Relaxed structures from a DFT study of the reaction Zn-O + H2O → Zn-OH + H-O of one molecule with one Zn-O bond in amorphous Zn2SiO4

They can include metastable forms, forms that only their symmetry keeps from distorting, and reference structures, such as a clean host or a free molecule. Many lattices were held, and may come from another functional. Learned potentials proposed many of the starting structures, and made any amorphous part.

A cell of the film after the reaction (2 H, 65 O, 16 Si and 32 Zn atoms), relaxed in r2SCAN+rVV10:
115
Lattice="11.0656 0.1353 -0.1049 0.1391 10.9908 -0.0523 -0.1065 -0.0518 11.2857" pbc="T T T"
Zn 10.498 3.329 -0.032
O 3.152 3.627 -0.003
Zn 4.523 2.228 0.126
H 3.519 4.517 0.11
O 11.028 7.553 0.063
H 10.856 0.856 0.273
O 2.481 6.54 0.271
O 10.203 10.472 0.345
O 4.574 8.05 0.449
Zn 0.814 9.239 0.399
O 7.674 6.717 0.598
O 0.382 4.801 0.652
O 6.373 2.28 0.807
O 8.729 3.617 0.804
O 7.93 9.462 0.751
Zn 6.464 8.183 1.178
O 3.321 1.368 1.468
Zn 2.252 3.134 1.613
Si 9.165 10.167 1.612
Zn 7.843 5.114 1.772
Zn 3.501 8.367 2.109
O 1.705 9.144 2.098
O 8.529 0.605 2.232
Zn 10.916 4.858 2.457
Zn 6.925 1.676 2.558
O 4.767 10.337 2.627
O 3.181 4.57 2.669
O 9.88 9.263 2.74
O 0.732 2.982 2.764
O 6.283 5.001 2.818
Si 3.849 0.781 2.873
O 9.258 5.516 3.044
O 1.043 6.208 2.967
O 5.714 8.133 2.984
Zn 4.864 3.891 3.304
Zn 0.302 7.954 3.274
O 4.988 1.835 3.432
Zn 1.186 10.456 3.454
Si 2.493 5.739 3.569
O 3.4 7.089 3.619
Si 5.657 9.549 3.799
O 2.709 0.438 3.953
O 10.883 1.004 3.967
Zn 6.202 6.501 3.974
O 7.062 10.25 4.028
Zn 8.95 0.667 4.14
O 7.557 2.152 4.324
Si 0.424 2.362 4.261
O 7.969 7.441 4.266
Si 8.953 6.194 4.486
O 10.446 3.592 4.786
O 0.94 9.029 4.841
O 2.261 5.143 5.06
O 10.385 6.67 5.137
Zn 8.164 9.119 5.177
O 4.871 9.366 5.242
Zn 5.798 2.042 5.313
O 1.616 2.339 5.342
O 4.838 3.752 5.327
Zn 8.61 3.337 5.352
Zn 3.909 7.657 5.436
O 8.2 5.196 5.538
Zn 0.427 4.972 5.619
O 5.341 6.344 5.752
Zn 2.475 0.676 5.906
O 9.001 10.827 5.858
Zn 2.739 3.575 6.34
Si 1.374 8.856 6.377
Si 5.138 4.902 6.459
O 6.305 0.709 6.574
O 2.368 7.571 6.591
Si 7.891 0.734 6.915
O 2.147 10.164 6.945
O 8.502 2.254 7.024
Zn 10.04 7.265 6.986
O 8.38 8.255 6.963
O 3.574 1.863 7.056
Zn 5.428 10.116 7.104
O 6.293 4.327 7.437
O 1.131 4.543 7.425
O 0.141 8.59 7.432
O 3.856 4.89 7.517
Zn 7.93 5.27 7.527
O 9.823 5.589 7.889
Zn 10.006 10.08 7.882
Zn 2.516 6.224 8.001
O 6.16 8.9 8.325
O 8.303 10.992 8.277
Si 7.571 8.194 8.398
O 4.227 10.775 8.545
Si 3.644 1.341 8.591
Si 0.038 4.685 8.618
O 10.766 0.657 8.714
Zn 9.378 2.074 8.75
O 7.398 6.625 8.813
Zn 2.894 9.444 8.855
Zn 5.12 4.049 9.092
O 2.166 1.486 9.309
O 10.564 3.53 9.303
O 3.157 7.601 9.315
O 4.689 2.206 9.471
O 8.696 8.77 9.501
O 0.869 5.732 9.588
Si 0.928 0.619 9.862
O 6.878 3.945 10.15
O 1.581 10.111 10.197
O 4.68 5.693 10.345
Zn 8.403 10.636 10.269
O 8.296 1.643 10.381
Zn 6.641 5.871 10.409
Si 3.732 6.965 10.706
Si 7.48 2.823 11.149
Zn 8.992 7.744 11.137
Si 0.831 6.083 11.202
O 0.31 1.369 11.259

A cell of the film after the gas was taken out (64 O, 16 Si and 32 Zn atoms), relaxed in r2SCAN+rVV10:
112
Lattice="11.0656 0.1353 -0.1049 0.1391 10.9908 -0.0523 -0.1065 -0.0518 11.2857" pbc="T T T"
O 0.778 1.774 0.015
Zn 9.012 7.869 -0.05
Si 0.835 6.047 0.078
O 2.417 6.379 0.353
O 10.957 7.458 0.448
O 4.524 7.89 0.433
O 10.097 10.221 0.373
O 7.615 6.588 0.522
Zn 0.83 9.363 0.512
O 6.412 2.067 0.624
O 0.384 4.608 0.696
O 8.646 3.591 0.867
Zn 6.403 7.987 1.214
O 7.98 9.106 1.246
O 3.429 1.472 1.254
Zn 1.944 2.778 1.442
Si 9.174 10.067 1.74
Zn 7.786 5.098 1.786
Zn 3.479 8.2 2.097
O 8.531 0.538 2.25
O 1.719 9.04 2.203
O 3.032 4.315 2.43
Zn 6.935 1.637 2.463
Zn 10.773 4.661 2.488
O 4.707 10.385 2.504
Si 3.828 0.852 2.705
Zn 0.196 7.752 2.712
O 6.204 4.995 2.802
O 0.72 2.929 2.942
O 0.95 6.041 2.912
O 10.145 9.424 2.913
O 9.231 5.604 3.038
O 5.543 8.124 2.971
Zn 4.768 3.854 3.149
O 5.018 1.836 3.3
Si 2.414 5.495 3.389
O 3.383 6.8 3.477
Zn 1.042 10.372 3.54
O 2.578 0.661 3.679
Si 5.513 9.578 3.72
Zn 6.149 6.497 3.944
O 6.914 10.251 4.045
Zn 8.958 0.759 4.133
O 10.859 1.029 4.163
O 7.587 2.234 4.216
O 7.881 7.505 4.249
Si 0.446 2.36 4.455
Si 8.921 6.301 4.478
O 2.179 4.937 4.895
O 10.505 3.652 4.955
O 10.325 6.835 5.148
O 4.616 9.387 5.09
Zn 5.839 2.025 5.18
Zn 3.787 7.576 5.25
Zn 7.967 9.161 5.248
Zn 8.608 3.404 5.325
O 4.782 3.679 5.259
O 1.551 9.863 5.391
O 8.178 5.263 5.499
O 1.608 2.225 5.602
Zn 0.414 5.189 5.624
Zn 2.516 0.494 5.723
O 5.252 6.315 5.689
O 8.985 10.842 5.819
Zn 2.67 3.604 6.281
Si 5.083 4.856 6.368
O 2.224 7.423 6.393
O 6.295 0.706 6.471
Si 1.737 8.955 6.716
Si 7.843 0.747 6.879
O 8.479 2.262 6.948
Zn 5.042 10.253 6.949
Zn 10.074 7.52 7.002
O 8.338 8.399 7.04
O 3.789 1.123 7.094
O 6.261 4.376 7.371
O 3.763 4.807 7.382
Zn 7.808 5.538 7.421
O 1.048 4.847 7.486
O 0.286 8.787 7.496
Zn 10.123 10.356 7.549
O 2.904 9.687 7.556
O 9.693 5.846 7.9
Zn 2.534 6.254 7.947
O 5.996 9.146 8.137
O 8.331 11.018 8.217
Si 7.37 8.388 8.406
Si 10.951 5.046 8.533
Zn 9.404 2.188 8.623
Si 3.518 1.25 8.697
O 7.068 6.792 8.691
O 1.912 1.362 8.935
Zn 5.152 4.067 9.029
O 10.591 0.584 9.086
O 10.442 3.682 9.212
O 3.117 7.444 9.402
Zn 3.255 9.402 9.449
O 4.192 2.525 9.455
O 4.15 0.064 9.66
O 0.598 5.883 9.743
O 8.339 8.843 9.68
Si 0.917 0.7 10.038
O 6.904 3.895 10.069
Zn 8.905 10.755 10.107
Zn 6.623 5.842 10.294
O 8.497 1.754 10.351
O 4.647 5.51 10.372
O 1.659 10.229 10.432
Si 3.669 6.728 10.766
Zn 4.641 1.423 11.087
Si 7.502 2.804 11.096
Zn 10.273 3.153 11.16

A cell of the film after the gas was taken out (64 O, 16 Si and 32 Zn atoms), relaxed in r2SCAN+rVV10:
112
Lattice="11.0656 0.1353 -0.1049 0.1391 10.9908 -0.0523 -0.1065 -0.0518 11.2857" pbc="T T T"
Zn 10.481 3.27 -0.086
O 0.836 1.8 0.102
Zn 4.712 1.988 0.102
O 11.03 7.507 0.119
O 2.492 6.526 0.277
O 4.579 8.013 0.418
O 10.167 10.303 0.355
Zn 0.829 9.259 0.451
O 7.67 6.716 0.589
O 0.499 4.701 0.655
O 6.449 2.253 0.814
O 8.751 3.667 0.787
O 7.903 9.411 0.82
Zn 6.439 8.174 1.176
O 3.418 1.487 1.397
Zn 1.956 2.851 1.496
Si 9.161 10.106 1.651
Zn 7.81 5.131 1.765
Zn 3.475 8.241 2.074
O 8.548 0.569 2.24
O 1.726 9.104 2.153
O 3.059 4.377 2.438
Zn 10.867 4.808 2.425
Zn 6.959 1.634 2.589
O 4.737 10.398 2.592
O 6.21 5.008 2.747
Si 3.867 0.849 2.844
O 9.888 9.258 2.824
O 0.685 2.987 2.919
O 1.014 6.168 2.913
O 9.229 5.47 3.045
O 5.61 8.158 2.964
Zn 4.788 3.887 3.214
Zn 0.318 7.929 3.334
O 5.022 1.863 3.41
Si 2.454 5.567 3.412
O 3.446 6.862 3.506
Zn 1.176 10.47 3.452
Si 5.579 9.576 3.779
O 2.664 0.59 3.87
Zn 6.148 6.503 3.907
O 6.992 10.247 4.023
Zn 8.962 0.654 4.147
O 10.877 0.986 4.051
O 7.923 7.432 4.194
O 7.572 2.156 4.337
Si 0.386 2.348 4.397
Si 8.923 6.204 4.457
O 10.43 3.594 4.923
O 2.235 4.975 4.911
O 1.004 9.063 4.861
O 10.365 6.721 5.077
Zn 8.132 9.104 5.135
O 4.757 9.384 5.204
Zn 5.82 2.059 5.332
O 4.854 3.77 5.258
Zn 3.85 7.605 5.307
Zn 8.58 3.35 5.398
O 1.54 2.263 5.525
O 8.187 5.222 5.531
Zn 0.428 5.031 5.583
O 5.332 6.367 5.711
O 8.976 10.774 5.819
Zn 2.527 0.65 5.901
Zn 2.726 3.569 6.325
Si 5.136 4.916 6.396
Si 1.43 8.866 6.396
O 2.344 7.511 6.515
O 6.325 0.698 6.591
Si 7.925 0.677 6.91
Zn 10.052 7.342 6.933
O 8.332 8.212 6.927
O 3.677 1.876 7.035
O 8.533 2.202 7.014
O 2.274 10.126 6.98
Zn 5.393 10.139 7.111
O 6.295 4.353 7.39
O 1.132 4.652 7.404
O 3.846 4.896 7.447
Zn 7.911 5.375 7.494
O 0.184 8.634 7.451
O 9.817 5.684 7.869
Zn 2.528 6.248 7.988
Zn 10.095 10.035 8.144
O 6.171 8.952 8.329
O 8.369 10.97 8.281
Si 7.571 8.221 8.388
Si 3.594 1.396 8.581
Si 0.017 4.752 8.591
Zn 9.425 2.074 8.713
O 4.29 10.871 8.653
O 7.356 6.66 8.825
Zn 5.15 4.121 9.035
Zn 2.939 9.53 8.979
O 10.701 0.616 9.13
O 2.065 1.483 9.126
O 10.523 3.586 9.241
O 3.133 7.629 9.314
O 8.747 8.768 9.469
O 4.438 2.394 9.579
O 0.863 5.731 9.615
Si 0.989 0.748 10.109
O 6.852 3.943 10.153
O 4.658 5.672 10.278
Zn 8.597 10.699 10.303
O 8.338 1.691 10.367
Zn 6.623 5.884 10.415
O 1.737 10.247 10.405
Si 3.72 6.933 10.682
Si 7.522 2.854 11.14
Si 0.841 6.051 11.235
Zn 9 7.786 11.16

A cell of the film with the gas or its products, at a minimum along the reaction's path (2 H, 65 O, 16 Si and 32 Zn atoms), relaxed in r2SCAN+rVV10:
115
Lattice="10.739 0.0169 0.0039 0.0152 11.0686 -0.0798 0.0043 -0.0804 10.8331" pbc="T T T"
Si 3.542 3.895 0.04
Si 3.066 6.95 0.134
O 3.575 0.231 0.185
Zn 6.298 8.14 0.18
O 9.956 9.045 0.157
O 3.751 5.492 0.305
O 8.182 7.07 0.264
O 9.588 2.725 0.634
Si 7.26 0.081 0.719
O 6.42 1.464 0.658
Zn 0.934 2.55 0.871
Zn 10.2 10.883 0.874
Zn 3.518 9.49 0.992
O 10.506 6.506 1.077
Si 9.466 7.804 1.116
O 6.238 9.929 1.059
Zn 4.537 1.342 1.441
O 3.9 3.201 1.475
O 6.728 4.265 1.58
O 2.624 7.556 1.587
O 5.802 7.091 1.703
O 8.459 0.098 1.836
O 0.953 4.218 1.934
Zn 7.554 6.027 1.927
H 1.278 8.277 2.009
Zn 8.293 3.146 2.05
Si 10.682 5.437 2.277
O 0.415 8.551 2.438
O 8.686 7.934 2.522
O 2.704 10.311 2.494
Zn 5.049 4.355 2.561
H 0.38 9.555 2.607
O 1.855 1.812 2.654
O 9.192 4.907 2.772
O 0.158 10.971 2.871
Zn 6.145 9.986 3.018
O 5.371 0.753 3.147
Si 5.349 7.098 3.242
Si 1.692 0.34 3.289
Zn 2.484 6.604 3.386
O 4.242 5.918 3.484
O 7.751 2.14 3.618
Zn 1.497 3.401 3.612
O 0.651 6.086 3.595
O 4.872 8.59 3.701
Zn 8.979 10.96 3.701
Si 6.191 1.845 4.039
O 6.712 6.567 3.997
O 5.314 3.206 4.12
Zn 3.341 9.607 4.233
Zn 0.065 7.887 4.338
Zn 8.122 8.047 4.398
O 7.41 9.841 4.43
O 2.082 8.153 4.73
O 2.252 0.171 4.836
Zn 9.392 5.025 4.798
O 10.621 3.488 5.047
O 2.336 4.082 5.202
O 10.004 9.437 5.173
O 9.316 6.832 5.319
Zn 8.72 2.522 5.425
O 9.41 0.81 5.536
O 6.367 1.249 5.537
Zn 4.104 3.442 5.585
Zn 6.744 5.699 5.695
O 7.967 4.175 6.004
Si 1.015 3.874 6.208
O 3.305 6.631 6.302
Si 2.403 7.974 6.332
Zn 6.847 9.688 6.313
Si 9.857 10.554 6.316
O 6.645 7.711 6.537
O 5.212 4.808 6.623
Zn 2.365 0.062 6.794
O 4.155 1.875 6.807
O 3.295 9.261 6.861
Si 5.618 1.173 6.992
Zn 10.206 6.848 6.996
O 0.479 5.128 7.064
O 1.412 2.662 7.188
O 1.107 7.892 7.237
O 0.438 10.808 7.211
Si 4.065 5.7 7.379
O 8.593 10.258 7.373
O 5.61 10.707 7.376
Zn 7.112 3.941 7.817
O 6.615 2.04 7.961
O 3.066 4.718 8.128
Si 6.444 7.22 8.067
Zn 0.471 1.411 8.278
O 7.312 5.873 8.275
O 4.839 6.827 8.307
Zn 3.221 2.712 8.384
Zn 7.988 0.815 8.553
O 2.452 0.852 8.699
O 9.694 7.553 8.705
Zn 3.837 8.842 8.706
O 9.537 2.029 8.859
Zn 1.276 5.012 9.024
O 6.72 8.393 9.135
Zn 8.623 9.099 9.186
Zn 0.712 8.216 9.257
Zn 8.843 5.973 9.556
O 7.823 3.757 9.733
O 10.222 4.556 9.652
O 2.097 9.542 9.678
O 4.636 3.256 9.802
O 1.9 6.733 9.859
Si 9.34 3.227 9.956
O 8.015 10.786 10.047
Si 2.24 0.055 10.105
O 2.079 3.392 10.297
O 4.169 8.075 10.511
Zn 6.313 3.183 10.739
O 0.877 0.638 10.816

A cell of the film with the gas or its products, at a minimum along the reaction's path (2 H, 65 O, 16 Si and 32 Zn atoms), relaxed in r2SCAN+rVV10:
115
Lattice="10.739 0.0169 0.0039 0.0152 11.0686 -0.0798 0.0043 -0.0804 10.8331" pbc="T T T"
O 0.865 0.736 -0.005
Si 3.53 3.78 0.029
O 9.834 8.988 0.038
Si 3.135 6.825 0.149
O 3.492 0.017 0.247
O 3.857 5.37 0.207
Zn 6.082 8.158 0.201
O 8.112 7 0.419
Zn 10.05 10.885 0.421
O 6.347 1.341 0.61
O 9.621 2.783 0.637
Si 7.325 0.071 0.718
Zn 0.912 2.612 0.934
O 10.542 6.652 1.102
Si 9.369 7.83 1.08
O 6.488 9.835 1.117
Zn 2.908 9.319 1.22
Zn 4.467 1.147 1.488
O 3.848 3.071 1.473
H 0.861 8.156 1.481
O 6.679 4.097 1.575
O 5.747 7.015 1.696
O 2.782 7.293 1.653
O 8.598 0.237 1.759
Zn 7.412 5.853 1.89
O 0.979 4.376 2.001
O 1.007 8.976 1.981
Zn 8.329 3.118 2.057
Si 10.676 5.579 2.32
Zn 4.974 4.277 2.544
H 0.395 10.103 2.488
O 9.142 8.278 2.614
O 9.184 4.982 2.742
O 2.973 10.621 2.676
O 1.664 1.876 2.756
Zn 6.154 9.913 3.027
O 5.488 0.709 3.155
O 0.268 10.873 3.177
Si 5.343 7.043 3.257
Si 1.784 0.446 3.48
O 4.253 5.851 3.549
Zn 2.483 6.604 3.482
O 7.833 2.096 3.629
Zn 1.51 3.519 3.644
O 0.546 6.347 3.628
Zn 8.863 0.02 3.688
O 4.89 8.546 3.724
Zn 0.23 8.379 3.841
O 6.764 6.56 3.925
Si 6.256 1.829 4.045
O 5.351 3.164 4.096
Zn 8.259 8.033 4.389
Zn 3.478 9.701 4.351
O 7.478 9.819 4.404
O 2.122 8.278 4.708
Zn 9.379 4.948 4.799
O 2.332 0.299 5.013
O 10.658 3.49 5.066
O 2.369 4.117 5.238
O 10.025 9.152 5.367
O 9.471 0.681 5.472
Zn 8.774 2.413 5.526
O 8.899 6.613 5.509
O 6.452 1.265 5.556
Zn 4.19 3.527 5.57
Zn 6.973 5.831 5.756
O 7.972 4.029 6.039
Si 1.042 3.897 6.237
O 3.292 6.636 6.241
Si 2.385 7.977 6.306
Zn 6.813 9.698 6.261
Si 9.856 10.444 6.318
O 5.274 4.897 6.588
O 6.556 7.778 6.586
O 4.226 1.961 6.783
Zn 10.195 6.909 6.849
Zn 2.336 -0.032 6.909
O 3.28 9.232 6.908
Si 5.643 1.198 6.987
O 0.483 5.15 7.069
O 1.419 2.681 7.224
O 1.11 7.844 7.233
Si 4.069 5.719 7.331
O 5.584 10.724 7.317
O 0.393 10.776 7.254
O 8.557 10.254 7.359
Zn 7.086 3.95 7.802
O 6.628 2.026 8.002
O 3.095 4.712 8.088
Si 6.37 7.25 8.097
Zn 0.477 1.411 8.275
Zn 3.232 2.693 8.328
O 7.233 5.893 8.307
O 4.765 6.857 8.313
Zn 8.028 0.833 8.528
O 9.649 7.512 8.639
O 2.462 0.816 8.727
Zn 3.693 8.768 8.778
O 9.557 2.06 8.875
Zn 1.278 4.993 9.007
Zn 8.563 9.064 9.09
Zn 0.67 8.091 9.233
O 6.692 8.379 9.206
Zn 8.782 6.003 9.539
O 10.192 4.615 9.661
O 1.943 9.505 9.655
O 4.585 3.075 9.794
O 7.801 3.759 9.752
O 1.91 6.666 9.915
Si 9.337 3.273 9.956
Si 2.205 -0.006 10.118
O 8.152 10.829 10.051
O 2.028 3.386 10.322
O 4.083 8.065 10.55
Zn 6.294 3.045 10.688

A cell of the film after the reaction (2 H, 65 O, 16 Si and 32 Zn atoms), relaxed in r2SCAN+rVV10:
115
Lattice="10.739 0.0169 0.0039 0.0152 11.0686 -0.0798 0.0043 -0.0804 10.8331" pbc="T T T"
Si 3.438 3.857 0.031
O 10.047 8.776 0.083
O 0.839 0.751 0.153
Zn 6.013 8.141 0.165
Si 2.945 6.935 0.295
O 3.415 11.028 0.29
O 8.186 6.877 0.381
O 6.421 1.276 0.462
O 9.485 2.782 0.47
O 3.547 5.421 0.475
Si 7.415 11.062 0.547
Zn 0.709 2.679 0.605
Zn 10.329 10.536 0.843
Si 9.521 7.572 1.036
O 10.609 6.328 1.056
O 6.52 9.801 1.077
Zn 4.564 1.142 1.397
O 3.773 2.992 1.385
O 6.635 4.017 1.486
Zn 2.665 9.479 1.497
O 5.745 6.905 1.596
O 8.655 0.158 1.708
O 2.441 7.582 1.689
Zn 7.405 5.763 1.827
Zn 8.298 3.085 1.971
O 0.869 4.003 2.078
Si 10.692 5.351 2.343
O 0.736 9.769 2.32
Zn 4.918 4.16 2.489
O 9.277 8.032 2.567
O 9.156 4.852 2.743
H 0.855 10.586 2.848
Zn 6.001 9.948 2.949
O 3.262 10.718 2.899
O 5.647 0.831 3.05
Si 5.323 6.94 3.147
O 4.2 5.791 3.438
Zn 8.549 0.022 3.641
O 7.956 2.064 3.595
O 0.557 6.169 3.611
Zn 0.299 8.285 3.643
O 4.91 8.447 3.607
Zn 1.495 3.168 3.658
O 1.004 0.974 3.751
O 6.74 6.472 3.839
O 3.179 2.221 3.923
Si 2.655 0.726 4.04
Si 6.357 1.923 4.014
O 5.627 3.344 4.101
Zn 2.446 6.141 4.108
Zn 8.249 7.974 4.26
O 7.385 9.732 4.31
H 0.297 0.862 4.453
Zn 3.551 9.376 4.477
Zn 9.326 4.924 4.772
O 2.034 8.177 4.786
O 10.642 3.448 5.035
O 9.604 0.615 5.247
O 2.278 4.35 5.165
O 10.053 9.111 5.203
O 2.951 11.019 5.338
Zn 4.104 3.412 5.363
O 6.49 1.277 5.502
Zn 8.866 2.383 5.483
O 8.815 6.594 5.467
Zn 6.91 5.778 5.69
O 7.984 3.963 6.001
Si 1.013 3.959 6.179
O 3.212 6.574 6.216
Zn 6.758 9.649 6.19
Si 9.899 10.375 6.183
Si 2.278 7.904 6.394
O 5.198 4.827 6.504
O 6.432 7.76 6.516
O 4.286 2.052 6.793
Zn 10.075 6.914 6.821
Si 5.647 1.192 6.924
O 0.382 5.156 7.029
O 1.474 2.683 7.055
O 3.257 9.014 7.093
O 0.439 10.776 7.095
O 8.572 10.253 7.188
O 5.523 10.708 7.188
Zn 2.493 10.822 7.154
Si 4.027 5.641 7.288
O 0.989 7.799 7.29
Zn 6.985 3.897 7.687
O 6.638 1.947 7.988
O 2.988 4.71 8.045
Si 6.289 7.21 8.025
Zn 0.481 1.435 8.072
O 7.187 5.864 8.149
Zn 3.231 2.736 8.291
O 4.717 6.749 8.29
Zn 8.056 0.759 8.477
O 9.529 7.505 8.601
O 9.554 2.05 8.719
O 2.4 0.896 8.831
Zn 3.501 8.521 8.924
Zn 1.22 5.084 8.964
Zn 8.482 9.023 9.018
O 6.629 8.304 9.163
Zn 0.54 8.112 9.311
Zn 8.669 5.953 9.445
O 10.138 4.596 9.534
O 7.731 3.761 9.6
O 1.833 9.578 9.627
O 4.55 3.306 9.768
Si 9.258 3.266 9.783
O 1.879 6.746 9.877
O 8.17 10.689 9.955
Si 2.141 0.018 10.204
O 1.973 3.443 10.228
Zn 6.262 3.009 10.587
O 4.061 7.979 10.621

A cell of the film with the gas or its products, at a minimum along the reaction's path (2 H, 65 O, 16 Si and 32 Zn atoms), relaxed in r2SCAN+rVV10:
115
Lattice="11.0656 0.1353 -0.1049 0.1391 10.9908 -0.0523 -0.1065 -0.0518 11.2857" pbc="T T T"
Si 0.785 6.028 0.091
O 10.155 10 0.148
O 2.336 6.479 0.359
O 4.401 8.055 0.398
O 7.62 6.677 0.53
O 10.819 7.301 0.519
O 6.354 2.11 0.679
O 8.679 3.564 0.661
O 0.493 4.553 0.74
O 7.731 9.409 0.733
Zn 0.901 9.698 0.687
Zn 6.354 8.101 1.084
O 3.306 1.557 1.352
Zn 1.951 3.015 1.409
Si 9.061 10.106 1.355
Zn 7.802 5.07 1.705
O 8.671 0.617 1.95
Zn 3.398 8.317 2.102
Zn 6.873 1.306 2.424
O 1.569 9.118 2.359
O 3.085 4.456 2.468
Zn 10.82 4.676 2.542
Zn 11.081 7.885 2.488
O 4.409 10.354 2.523
O 6.182 5.032 2.676
O 9.684 9.238 2.654
Si 3.734 0.915 2.78
O 5.533 8.179 2.864
O 0.848 3.009 3.012
O 9.219 5.544 2.996
O 0.936 6.106 2.958
Zn 4.809 3.855 3.145
O 5.018 1.816 3.275
Si 2.419 5.606 3.426
O 3.343 6.95 3.503
O 6.816 10.449 3.545
Si 5.453 9.623 3.606
Zn 1.203 10.45 3.737
Zn 9.121 0.967 3.814
Zn 6.031 6.512 3.841
O 2.595 0.781 3.883
O 7.679 2.295 4.02
O 7.791 7.448 4.074
O 10.963 1.106 4.152
Zn 8.312 9.255 4.194
Si 8.849 6.283 4.408
Si 0.526 2.446 4.507
O 10.551 3.746 4.939
O 2.193 5.051 4.94
Zn 5.998 2.037 5.044
O 10.215 6.932 5.075
O 4.774 9.39 5.092
Zn 8.648 3.407 5.295
O 4.921 3.667 5.256
Zn 3.761 7.638 5.305
O 9.029 10.661 5.269
O 8.127 5.248 5.438
Zn 0.379 5.366 5.582
O 5.205 6.322 5.634
O 1.542 9.993 5.6
O 1.598 2.31 5.743
Zn 2.503 0.608 5.965
O 6.507 0.583 6.234
Zn 2.476 3.78 6.443
Si 5.098 4.866 6.353
O 2.177 7.518 6.418
Si 8.15 0.485 6.5
O 8.705 2.035 6.706
Zn 9.947 7.774 6.902
O 8.03 8.095 6.853
Si 1.697 9.027 6.896
Zn 5.137 10.241 6.896
O 3.961 1.085 7.185
Zn 7.713 5.853 7.306
H 6.165 1.523 7.416
O 6.262 4.507 7.426
O 3.76 4.862 7.382
O 0.986 4.933 7.475
O 0.279 8.799 7.716
O 2.988 9.673 7.659
O 9.637 5.979 7.828
O 8.571 10.841 7.901
Zn 2.474 6.335 7.954
Si 7.416 8.358 8.34
O 6.167 1.852 8.362
H 6.684 2.679 8.395
O 6.272 9.557 8.419
Zn 9.401 1.989 8.549
Si 10.821 5.101 8.481
Si 3.609 1.333 8.77
O 6.757 6.925 8.761
O 1.982 1.3 8.851
Zn 10.068 9.926 8.912
O 10.274 3.697 9.084
Zn 4.97 4.216 9.077
O 10.67 0.668 9.208
Zn 6.97 0.192 9.296
O 3.067 7.507 9.396
O 8.7 8.601 9.362
O 3.944 2.707 9.598
Zn 3.316 9.508 9.566
O 4.287 0.199 9.777
O 0.501 5.826 9.768
Si 1.004 0.813 10.057
O 8.114 1.61 10.126
O 6.746 3.925 10.102
Zn 6.579 5.865 10.348
O 4.577 5.598 10.468
O 1.785 10.38 10.553
Si 3.585 6.821 10.781
Si 7.413 2.772 11.035
Zn 10.311 3.248 11.041
Zn 8.929 7.835 11.118
Zn 4.515 1.663 11.22
O 0.771 1.897 11.256

A cell of the film with the gas or its products, at a minimum along the reaction's path (2 H, 65 O, 16 Si and 32 Zn atoms), relaxed in r2SCAN+rVV10:
115
Lattice="11.0656 0.1353 -0.1049 0.1391 10.9908 -0.0523 -0.1065 -0.0518 11.2857" pbc="T T T"
Si 0.75 6.082 0.079
O 10.135 10.151 0.136
O 2.293 6.531 0.403
O 4.36 8.117 0.378
O 10.776 7.367 0.473
O 8.688 3.544 0.64
O 7.552 6.653 0.576
O 6.385 2.111 0.718
O 0.438 4.625 0.733
O 7.745 9.369 0.743
Zn 0.862 9.821 0.746
Zn 6.327 8.12 1.119
O 3.361 1.531 1.347
Zn 2.028 3.033 1.421
Si 9.028 10.147 1.35
Zn 7.756 5.031 1.716
O 8.585 0.633 1.994
Zn 3.369 8.39 2.095
O 1.53 9.156 2.377
O 3.125 4.447 2.494
Zn 10.782 4.685 2.522
Zn 11.077 7.892 2.456
Zn 6.803 1.358 2.589
O 9.7 9.261 2.608
O 4.401 10.324 2.562
Si 3.75 0.901 2.798
O 6.186 4.94 2.765
O 5.496 8.139 2.88
O 0.867 3.048 2.971
O 9.184 5.548 3.003
O 0.906 6.103 2.961
Zn 4.826 3.76 3.313
O 4.997 1.768 3.389
Si 2.41 5.611 3.394
O 3.284 6.986 3.446
O 6.835 10.353 3.535
Si 5.448 9.58 3.64
O 2.546 0.772 3.838
Zn 9.11 0.943 3.833
Zn 6.013 6.48 3.836
Zn 1.139 10.451 3.787
O 10.955 1.167 4.108
O 7.756 7.433 4.115
Zn 8.351 9.232 4.162
O 7.61 2.169 4.272
Si 8.827 6.274 4.428
Si 0.536 2.495 4.465
O 10.57 3.808 4.88
O 2.213 5.112 4.937
O 10.178 6.97 5.087
O 4.722 9.351 5.11
O 9.378 10.476 5.236
Zn 8.697 3.392 5.305
Zn 3.639 7.595 5.257
O 4.922 3.661 5.397
O 8.151 5.228 5.48
Zn 0.385 5.442 5.534
O 5.117 6.348 5.608
Zn 6.095 2.072 5.713
O 1.614 2.365 5.699
O 1.564 10.05 5.66
Zn 2.539 0.683 5.862
O 6.9 0.197 6.062
Si 5.041 4.94 6.41
O 2.101 7.556 6.438
Si 8.539 0.354 6.456
Zn 2.429 3.844 6.454
O 9.046 1.907 6.608
H 6.729 10.501 6.644
Zn 9.928 7.847 6.922
O 8 8.069 6.891
Si 1.619 9.057 6.944
Zn 4.677 9.915 7.029
O 3.999 0.943 7.136
Zn 7.691 5.986 7.306
O 3.698 4.911 7.431
O 0.92 4.978 7.439
O 6.218 4.734 7.504
O 6.343 2.052 7.721
O 0.226 8.858 7.779
O 2.898 9.625 7.795
O 9.594 6.065 7.9
O 8.718 10.798 7.909
Zn 2.394 6.371 7.993
H 6.671 2.897 8.066
O 6.292 9.707 8.162
Si 7.378 8.447 8.356
Zn 9.426 2.033 8.54
Si 10.788 5.158 8.479
Si 3.682 1.272 8.722
O 6.596 7.111 8.837
Zn 6.857 0.529 8.861
O 2.058 1.333 8.853
O 10.259 3.749 9.08
Zn 4.975 4.25 9.109
Zn 10.03 10.004 9.179
O 10.715 0.754 9.266
O 3.024 7.514 9.428
O 8.631 8.647 9.411
O 4.156 2.607 9.521
O 4.335 0.134 9.741
O 0.539 5.857 9.747
Zn 3.278 9.492 9.73
O 8.007 1.691 9.986
Si 1.065 0.901 10.072
O 6.706 3.999 10.166
Zn 6.518 5.935 10.34
O 4.514 5.599 10.52
O 1.806 10.471 10.63
Si 3.544 6.836 10.812
Si 7.385 2.796 11.021
Zn 10.328 3.299 11.034
Zn 8.835 7.8 11.141
Zn 4.585 1.6 11.222
O 0.862 2.025 11.237
